Relaxed crystal structures

Mg3Mo (P-3m1), relaxed in r2SCAN:
{"group": "P-3m1", "cell": {"a": 2.978, "c": 9.957}, "sites": [["Mg", "1a", 0, 0, 0], ["Mg", "2d", "1/3", "2/3", 0.2656], ["Mo", "1b", 0, 0, 0.5]]}

Mg3Mo (P4/nmm), relaxed in r2SCAN:
{"group": "P4/nmm", "origin": 2, "cell": {"a": 3.219, "c": 31.566}, "sites": [["Mo", "2c", 0.25, 0.25, 0.0265], ["Mo", "2c", 0.25, 0.25, 0.9304], ["Mg", "2c", 0.25, 0.25, 0.1244], ["Mg", "2c", 0.25, 0.25, 0.8105], ["Mg", "2c", 0.25, 0.25, 0.2575], ["Mg", "2c", 0.25, 0.25, 0.6737], ["Mg", "2c", 0.25, 0.25, 0.3956], ["Mg", "2c", 0.25, 0.25, 0.5349]]}

Mg3Mo (P4/nmm), relaxed in r2SCAN:
{"group": "P4/nmm", "origin": 2, "cell": {"a": 3.166, "c": 165.843}, "sites": [["Mo", "2c", 0.25, 0.25, 0.0048], ["Mo", "2c", 0.75, 0.75, 0.0142], ["Mo", "2c", 0.25, 0.25, 0.0237], ["Mo", "2c", 0.75, 0.75, 0.0331], ["Mo", "2c", 0.25, 0.25, 0.0427], ["Mo", "2c", 0.75, 0.75, 0.052], ["Mo", "2c", 0.25, 0.25, 0.0617], ["Mo", "2c", 0.75, 0.75, 0.0709], ["Mo", "2c", 0.25, 0.25, 0.0806], ["Mo", "2c", 0.75, 0.75, 0.0892], ["Mg", "2c", 0.25, 0.25, 0.0999], ["Mg", "2c", 0.75, 0.75, 0.1127], ["Mg", "2c", 0.25, 0.25, 0.126], ["Mg", "2c", 0.75, 0.75, 0.1393], ["Mg", "2c", 0.25, 0.25, 0.1528], ["Mg", "2c", 0.75, 0.75, 0.1664], ["Mg", "2c", 0.25, 0.25, 0.18], ["Mg", "2c", 0.75, 0.75, 0.1936], ["Mg", "2c", 0.25, 0.25, 0.2072], ["Mg", "2c", 0.75, 0.75, 0.2208], ["Mg", "2c", 0.25, 0.25, 0.2344], ["Mg", "2c", 0.75, 0.75, 0.2481], ["Mg", "2c", 0.25, 0.25, 0.2617], ["Mg", "2c", 0.75, 0.75, 0.2753], ["Mg", "2c", 0.25, 0.25, 0.2889], ["Mg", "2c", 0.75, 0.75, 0.3025], ["Mg", "2c", 0.25, 0.25, 0.3162], ["Mg", "2c", 0.75, 0.75, 0.3298], ["Mg", "2c", 0.25, 0.25, 0.3434], ["Mg", "2c", 0.75, 0.75, 0.357], ["Mg", "2c", 0.25, 0.25, 0.3706], ["Mg", "2c", 0.75, 0.75, 0.3843], ["Mg", "2c", 0.25, 0.25, 0.3979], ["Mg", "2c", 0.75, 0.75, 0.4115], ["Mg", "2c", 0.25, 0.25, 0.4251], ["Mg", "2c", 0.75, 0.75, 0.4387], ["Mg", "2c", 0.25, 0.25, 0.4524], ["Mg", "2c", 0.75, 0.75, 0.466], ["Mg", "2c", 0.25, 0.25, 0.4796], ["Mg", "2c", 0.75, 0.75, 0.4932]]}

Mg3Mo (P-1), relaxed in r2SCAN:
{"group": "P-1", "cell": {"a": 3.144, "b": 11.123, "c": 47.618, "alpha": 90.19, "beta": 90.88, "gamma": 85.97}, "sites": [["Mo", "2i", 0.2587, -0.0008, 0.0235], ["Mo", "2i", 0.6555, 0.2, 0.0236], ["Mo", "2i", 0.0524, 0.4011, 0.0234], ["Mo", "2i", 0.4556, 0.6008, 0.0234], ["Mo", "2i", 0.8572, 0.8, 0.0234], ["Mo", "2i", 0.8015, -0.0016, 0.07], ["Mo", "2i", 0.1739, 0.2003, 0.0691], ["Mo", "2i", 0.5352, 0.4029, 0.0694], ["Mo", "2i", 0.9497, 0.6017, 0.0696], ["Mo", "2i", 0.3805, 0.7994, 0.0699], ["Mg", "2i", 0.3689, 0.0677, 0.1208], ["Mg", "2i", -0.0217, 0.3366, 0.1202], ["Mg", "2i", 0.4505, 0.5825, 0.1204], ["Mg", "2i", -0.1016, 0.8227, 0.1207], ["Mg", "2i", -0.058, -0.0093, 0.1756], ["Mg", "2i", 0.4773, 0.2428, 0.1746], ["Mg", "2i", -0.0323, 0.4943, 0.1754], ["Mg", "2i", 0.4481, 0.7429, 0.1758], ["Mg", "2i", 0.4293, 0.0815, 0.2292], ["Mg", "2i", -0.0631, 0.3312, 0.2291], ["Mg", "2i", 0.437, 0.581, 0.2295], ["Mg", "2i", -0.0686, 0.831, 0.2296], ["Mg", "2i", -0.0191, -0.0058, 0.2833], ["Mg", "2i", 0.4818, 0.2441, 0.2832], ["Mg", "2i", -0.0191, 0.4938, 0.2834], ["Mg", "2i", 0.4801, 0.744, 0.2835], ["Mg", "2i", 0.4535, 0.0831, 0.3373], ["Mg", "2i", -0.0469, 0.3329, 0.3373], ["Mg", "2i", 0.4529, 0.5829, 0.3374], ["Mg", "2i", -0.0466, 0.8332, 0.3374], ["Mg", "2i", -0.0027, -0.0037, 0.3915], ["Mg", "2i", 0.4972, 0.2463, 0.3915], ["Mg", "2i", -0.0028, 0.4962, 0.3915], ["Mg", "2i", 0.4973, 0.7463, 0.3915], ["Mg", "2i", 0.4643, 0.0859, 0.4456], ["Mg", "2i", -0.0359, 0.3359, 0.4456], ["Mg", "2i", 0.4643, 0.5859, 0.4456], ["Mg", "2i", -0.0356, 0.8359, 0.4456], ["Mg", "1b", 0, 0, 0.5], ["Mg", "1g", 0, 0.5, 0.5], ["Mg", "2i", 0.4998, 0.25, 0.5]]}

Mg3Mo (Cmcm), relaxed in r2SCAN:
{"group": "Cmcm", "cell": {"a": 6.203, "b": 10.237, "c": 4.884}, "sites": [["Mg", "4c", 0, 0.1663, 0.25], ["Mg", "8g", 0.2454, 0.4091, 0.25], ["Mo", "4c", 0, 0.6536, 0.25]]}

Mg3Mo (Cmcm), relaxed in r2SCAN:
{"group": "Cmcm", "cell": {"a": 5.906, "b": 10.885, "c": 4.714}, "sites": [["Mo", "4c", 0, 0.0589, 0.25], ["Mg", "4c", 0, 0.5785, 0.25], ["Mg", "8g", 0.2593, 0.3252, 0.25]]}

Mg3Mo (P4/nmm), relaxed in r2SCAN:
{"group": "P4/nmm", "origin": 2, "cell": {"a": 3.173, "c": 98.804}, "sites": [["Mg", "2c", 0.25, 0.25, 0.0114], ["Mg", "2c", 0.25, 0.25, 0.057], ["Mg", "2c", 0.25, 0.25, 0.1025], ["Mg", "2c", 0.25, 0.25, 0.1481], ["Mg", "2c", 0.25, 0.25, 0.1936], ["Mg", "2c", 0.25, 0.25, 0.2391], ["Mg", "2c", 0.25, 0.25, 0.2847], ["Mg", "2c", 0.25, 0.25, 0.3301], ["Mg", "2c", 0.25, 0.25, 0.3746], ["Mg", "2c", 0.25, 0.25, 0.604], ["Mg", "2c", 0.25, 0.25, 0.6475], ["Mg", "2c", 0.25, 0.25, 0.6925], ["Mg", "2c", 0.25, 0.25, 0.7381], ["Mg", "2c", 0.25, 0.25, 0.7836], ["Mg", "2c", 0.25, 0.25, 0.8291], ["Mg", "2c", 0.25, 0.25, 0.8747], ["Mg", "2c", 0.25, 0.25, 0.9202], ["Mg", "2c", 0.25, 0.25, 0.9658], ["Mo", "2c", 0.25, 0.25, 0.414], ["Mo", "2c", 0.25, 0.25, 0.4447], ["Mo", "2c", 0.25, 0.25, 0.4764], ["Mo", "2c", 0.25, 0.25, 0.5081], ["Mo", "2c", 0.25, 0.25, 0.5399], ["Mo", "2c", 0.25, 0.25, 0.5717]]}
